Relaxed crystal structures

BaZn5 (Cmcm), relaxed in r2SCAN:
{"group": "Cmcm", "cell": {"a": 10.789, "b": 8.288, "c": 5.271}, "sites": [["Ba", "4c", 0, 0.1645, 0.25], ["Zn", "4c", 0, 0.5801, 0.25], ["Zn", "8e", 0.2978, 0, 0], ["Zn", "8g", 0.1942, 0.7717, 0.25]]}

TiCu2Zn3 (P-3m1), relaxed in r2SCAN:
{"group": "P-3m1", "cell": {"a": 4.175, "c": 5.424}, "sites": [["Ti", "1a", 0, 0, 0], ["Cu", "2d", "1/3", "2/3", 0.2403], ["Zn", "1b", 0, 0, 0.5], ["Zn", "2d", "1/3", "2/3", 0.739]]}

BaCaZn2 (Pmmn), relaxed in r2SCAN:
{"group": "Pmmn", "origin": 2, "cell": {"a": 4.405, "b": 4.286, "c": 13.751}, "sites": [["Ba", "2a", 0.25, 0.25, 0.1359], ["Zn", "2a", 0.25, 0.25, 0.7507], ["Zn", "2b", 0.25, 0.75, 0.3428], ["Ca", "2b", 0.25, 0.75, 0.5849]]}

BaZn (Cmcm), relaxed in r2SCAN:
{"group": "Cmcm", "cell": {"a": 4.456, "b": 14.84, "c": 4.565}, "sites": [["Ba", "4c", 0, 0.1374, 0.25], ["Zn", "4c", 0, 0.4579, 0.25]]}

SrCaZn2 (Pmmn), relaxed in r2SCAN:
{"group": "Pmmn", "origin": 2, "cell": {"a": 4.495, "b": 4.473, "c": 11.468}, "sites": [["Sr", "2a", 0.25, 0.25, 0.1129], ["Zn", "2a", 0.25, 0.25, 0.7927], ["Zn", "2b", 0.25, 0.75, 0.3196], ["Ca", "2b", 0.25, 0.75, 0.5994]]}

BaSrCaZn3 (Amm2), relaxed in r2SCAN:
{"group": "Amm2", "cell": {"a": 4.502, "b": 4.409, "c": 38.826}, "sites": [["Ba", "2a", 0, 0, 0.0452], ["Ba", "2b", 0.5, 0, 0.4542], ["Sr", "2b", 0.5, 0, 0.1448], ["Sr", "2a", 0, 0, 0.714], ["Ca", "2b", 0.5, 0, 0.8007], ["Ca", "2a", 0, 0, 0.3598], ["Zn", "2b", 0.5, 0, 0.5825], ["Zn", "2a", 0, 0, 0.9162], ["Zn", "2a", 0, 0, 0.6159], ["Zn", "2b", 0.5, 0, 0.2432], ["Zn", "2a", 0, 0, 0.2761], ["Zn", "2b", 0.5, 0, 0.8849]]}

BaSr2CaZn4 (Pmmn), relaxed in r2SCAN:
{"group": "Pmmn", "origin": 2, "cell": {"a": 4.528, "b": 4.494, "c": 25.033}, "sites": [["Ba", "2a", 0.25, 0.25, 0.0677], ["Sr", "2b", 0.25, 0.75, 0.7811], ["Sr", "2b", 0.25, 0.75, 0.3233], ["Ca", "2a", 0.25, 0.25, 0.5452], ["Zn", "2a", 0.25, 0.25, 0.8765], ["Zn", "2b", 0.25, 0.75, 0.1749], ["Zn", "2b", 0.25, 0.75, 0.6326], ["Zn", "2a", 0.25, 0.25, 0.4172]]}

BaCaZn2 (Pmc21), relaxed in r2SCAN:
{"group": "Pmc2_1", "cell": {"a": 4.421, "b": 6.788, "c": 8.58}, "sites": [["Ba", "2a", 0, 0.882, 0.178], ["Zn", "2a", 0, 0.3728, 0.0383], ["Ca", "2b", 0.5, 0.602, 0.8179], ["Zn", "2b", 0.5, 0.2035, 0.9932]]}
